Relaxed structures: I-42d CuGaSe2(110) on Fd-3m La2Hf2O7(110)

2 cells of CuGaSe2(110) on 1 of La2Hf2O7(110), with [1-10] along [1-10]; the film is strained by −2.8% and −4.0% in the plane and +2.7% along its normal. The learned potential PET-MAD placed the film on the substrate, for up to three pairs of terminations. DFT then relaxed up to 6 Å on each side of the interface, with the rest of the substrate held and the rest of the film rigid, and the same atoms of each slab alone.

The interface (24 Cu, 24 Ga, 20 Hf, 20 La, 70 O and 48 Se atoms), relaxed in r2SCAN+rVV10:
206
Lattice="7.5917 0 0 0 10.7363 0 0 0 57.6" pbc="T T F"
O 1.687 8.109 6.756
O 5.905 8.106 6.761
La 3.79 9.571 6.966
Hf 7.59 9.229 7.1
O 1.476 0.012 7.317
O 6.118 0.011 7.315
O 3.797 0.723 8.594
La 1.924 6.697 8.728
La 5.668 6.697 8.726
O 0 2.124 8.848
O 3.796 5.185 8.837
O 3.793 8.301 8.783
Hf 1.805 1.203 8.918
Hf 5.788 1.2 8.917
O 0.001 5.505 8.865
O 0.002 8.545 8.912
O 2.256 2.701 10.283
O 5.335 2.703 10.279
O 1.581 10.7 10.419
O 6.01 10.699 10.421
La 7.59 4.045 10.582
Hf 3.795 4.097 10.608
Hf 0 9.323 10.809
La 3.795 9.255 10.824
O 2.236 5.364 11.105
O 5.355 5.362 11.107
O 1.579 8.074 11.095
O 6.014 8.072 11.093
O 3.796 0 12.629
La 1.898 1.342 12.629
La 5.694 1.342 12.629
O 0 2.684 12.629
O 3.796 3.165 12.629
O 0 5.849 12.629
Hf 1.898 6.71 12.629
Hf 5.694 6.71 12.629
O 3.796 7.572 12.629
O 0 10.256 12.629
O 2.238 5.368 14.187
O 5.354 5.368 14.187
O 1.558 8.052 14.187
O 6.034 8.052 14.187
La 0 4.026 14.527
Hf 3.796 4.026 14.527
Hf 0 9.394 14.527
La 3.796 9.394 14.527
O 1.558 0 14.866
O 6.034 0 14.866
O 2.238 2.684 14.866
O 5.354 2.684 14.866
O 3.796 0.481 16.424
Hf 1.898 1.342 16.424
Hf 5.694 1.342 16.424
O 0 2.203 16.424
O 3.796 4.887 16.424
O 0 5.368 16.424
La 1.898 6.71 16.424
La 5.694 6.71 16.424
O 3.796 8.052 16.424
O 0 8.533 16.424
O 1.558 0 17.982
O 6.034 0 17.982
O 2.238 2.684 17.982
O 5.354 2.684 17.982
La 0 4.026 18.322
Hf 3.796 4.026 18.322
Hf 0 9.394 18.322
La 3.796 9.394 18.322
O 2.238 5.368 18.662
O 5.354 5.368 18.662
O 1.558 8.052 18.662
O 6.034 8.052 18.662
O 3.799 0.005 20.224
La 1.926 1.414 20.209
La 5.669 1.409 20.191
O 3.791 3.193 20.238
O 0.002 5.866 20.184
Hf 1.885 6.672 20.209
Hf 5.708 6.669 20.218
O 3.795 7.565 20.22
O 0 10.245 20.229
O 7.589 2.714 20.253
O 5.36 5.351 21.741
O 2.214 5.376 21.78
O 1.56 8.036 21.776
O 6.038 8.046 21.768
La 3.812 9.22 22.009
Hf 0.002 9.315 22.056
Hf 3.792 4.115 22.237
La 7.571 4.057 22.271
O 1.615 10.705 22.394
O 5.984 10.705 22.402
O 2.233 2.723 22.488
O 5.354 2.729 22.487
Hf 1.819 1.238 23.865
Hf 5.772 1.26 23.852
O 0.001 2.145 23.99
O 3.793 5.158 24.002
O 7.582 5.522 24.012
O 0.024 8.553 24.013
La 1.931 6.663 24.095
O 3.773 8.234 24.086
O 3.799 0.909 24.266
La 5.647 6.671 24.272
O 1.54 10.654 25.354
O 6.047 10.722 25.383
Hf 7.545 9.379 25.795
La 3.85 9.696 25.883
O 5.898 8.207 26.188
O 1.575 8.193 26.412
Se 3.74 5.952 27.659
Se 0.11 0.837 27.803
Se 7.432 5.842 28.017
Ga 1.798 7.206 27.972
Cu 5.594 7.419 28.055
Se 3.815 0.865 28.284
Cu 1.81 1.895 28.845
Ga 5.928 1.662 28.998
Cu 3.821 5.177 29.876
Cu 7.484 10.434 29.913
Se 1.678 8.742 29.97
Se 5.677 8.802 30.007
Ga 7.552 4.884 30.166
Ga 3.64 10.053 30.163
Se 1.986 3.631 30.294
Se 5.571 3.558 30.312
Se 7.551 0.741 32.112
Se 3.76 6.176 32.1
Cu 1.887 7.625 32.078
Ga 5.685 7.577 32.118
Se 3.766 0.699 32.155
Cu 5.642 2.132 32.205
Ga 1.883 2.161 32.178
Se 0.013 6.186 32.193
Se 1.837 3.454 34.188
Se 5.685 3.455 34.173
Ga 3.762 4.852 34.181
Cu 7.557 4.888 34.178
Se 1.89 8.823 34.173
Se 5.633 8.822 34.188
Ga 7.557 10.22 34.181
Cu 3.761 10.256 34.178
Se 3.736 0.768 36.204
Se 7.584 0.772 36.22
Cu 1.866 2.204 36.212
Ga 5.659 2.167 36.213
Se 3.789 6.14 36.22
Se 7.532 6.137 36.204
Ga 1.863 7.535 36.213
Cu 5.662 7.573 36.212
Se 1.89 3.455 38.236
Cu 3.761 4.888 38.241
Ga 7.557 4.852 38.244
Se 5.685 8.823 38.236
Ga 3.762 10.22 38.244
Cu 7.557 10.256 38.241
Se 5.633 3.454 38.252
Se 1.837 8.822 38.252
Se 3.789 0.772 40.284
Se 7.532 0.768 40.267
Ga 1.863 2.167 40.276
Cu 5.662 2.204 40.276
Se 3.736 6.137 40.267
Se 7.584 6.14 40.284
Ga 5.659 7.535 40.276
Cu 1.866 7.573 40.276
Se 1.837 3.454 42.316
Se 5.685 3.455 42.299
Ga 3.762 4.852 42.308
Cu 7.557 4.888 42.305
Se 1.89 8.823 42.299
Se 5.633 8.822 42.316
Ga 7.557 10.22 42.308
Cu 3.761 10.256 42.305
Se 3.736 0.768 44.331
Se 7.584 0.772 44.347
Cu 1.866 2.204 44.339
Ga 5.659 2.167 44.34
Se 3.789 6.14 44.347
Se 7.532 6.137 44.331
Ga 1.863 7.535 44.34
Cu 5.662 7.573 44.339
Cu 3.76 4.869 46.346
Cu 7.556 10.237 46.346
Se 1.885 3.422 46.362
Se 5.654 3.449 46.415
Ga 7.582 4.854 46.355
Se 1.858 8.817 46.415
Se 5.681 8.79 46.362
Ga 3.787 10.222 46.355
Se 3.833 0.83 48.341
Se 0.037 6.198 48.341
Se 7.42 0.777 48.357
Ga 1.806 2.095 48.398
Se 3.624 6.145 48.357
Ga 5.602 7.463 48.398
Cu 5.636 2.47 48.665
Cu 1.841 7.839 48.665
Cu 7.485 4.414 49.803
Cu 3.689 9.782 49.803
Ga 3.897 4.329 49.869
Ga 0.101 9.697 49.869
Se 1.86 3.285 50.468
Se 5.656 8.653 50.468
Se 5.722 3.389 50.868
Se 1.926 8.757 50.868

The strained slab of I-42d CuGaSe2(110) alone (24 Cu, 24 Ga and 48 Se atoms), relaxed in r2SCAN+rVV10:
96
Lattice="7.5917 0 0 0 10.7363 0 0 0 38.4" pbc="T T F"
Se 0.039 0.716 7.58
Se 3.835 6.081 7.581
Se 3.765 0.635 7.983
Se 7.561 6.003 7.984
Ga 5.813 1.66 8.592
Ga 2.017 7.027 8.593
Cu 1.789 1.735 8.655
Cu 5.585 7.102 8.656
Cu 3.746 5.159 9.777
Cu 7.541 10.526 9.775
Se 1.947 3.525 10.111
Se 5.524 3.478 10.107
Ga 7.508 4.799 10.054
Se 1.728 8.846 10.106
Se 5.743 8.893 10.11
Ga 3.712 10.168 10.054
Se 7.562 0.77 12.037
Se 3.766 6.139 12.037
Se 3.795 0.745 12.098
Ga 1.899 2.18 12.105
Cu 5.668 2.187 12.11
Se 7.59 6.114 12.098
Ga 5.695 7.549 12.105
Cu 1.872 7.556 12.109
Se 1.847 3.462 14.13
Se 5.695 3.463 14.114
Ga 3.771 4.86 14.122
Cu 7.566 4.896 14.119
Se 1.899 8.831 14.114
Se 5.643 8.83 14.13
Ga 7.567 10.228 14.122
Cu 3.771 10.264 14.119
Se 3.746 0.777 16.145
Se 7.542 6.145 16.145
Se 0.002 0.78 16.162
Cu 1.875 2.213 16.153
Ga 5.669 2.175 16.154
Se 3.798 6.148 16.162
Ga 1.873 7.544 16.154
Cu 5.671 7.581 16.153
Se 1.899 3.463 18.177
Se 5.643 3.462 18.193
Cu 3.771 4.896 18.182
Ga 7.567 4.86 18.185
Se 1.847 8.83 18.193
Se 5.695 8.831 18.177
Ga 3.771 10.228 18.185
Cu 7.566 10.264 18.182
Se 3.798 0.78 20.225
Se 7.542 0.777 20.209
Ga 1.873 2.175 20.218
Cu 5.671 2.213 20.217
Se 0.002 6.148 20.225
Se 3.746 6.145 20.209
Ga 5.669 7.544 20.218
Cu 1.875 7.581 20.217
Se 5.695 3.463 22.241
Ga 3.771 4.86 22.249
Cu 7.566 4.896 22.246
Se 1.899 8.831 22.241
Ga 7.567 10.228 22.249
Cu 3.771 10.264 22.246
Se 1.847 3.462 22.256
Se 5.643 8.83 22.256
Se 0.002 0.78 24.288
Se 3.746 0.777 24.272
Cu 1.875 2.213 24.28
Ga 5.669 2.175 24.281
Se 3.798 6.148 24.288
Se 7.542 6.145 24.272
Ga 1.873 7.544 24.281
Cu 5.671 7.581 24.28
Se 1.894 3.431 26.303
Ga 0 4.863 26.296
Cu 3.769 4.877 26.287
Se 5.69 8.799 26.303
Ga 3.796 10.231 26.296
Cu 7.565 10.245 26.287
Se 5.663 3.457 26.356
Se 1.868 8.825 26.356
Se 3.843 0.838 28.282
Se 7.43 0.785 28.298
Ga 1.815 2.103 28.339
Se 0.047 6.206 28.282
Se 3.634 6.154 28.298
Ga 5.611 7.471 28.339
Cu 5.646 2.479 28.606
Cu 1.85 7.847 28.606
Cu 7.494 4.423 29.745
Cu 3.698 9.791 29.745
Ga 3.906 4.338 29.811
Ga 0.111 9.706 29.811
Se 1.87 3.294 30.409
Se 5.666 8.662 30.409
Se 5.731 3.397 30.809
Se 1.936 8.766 30.809
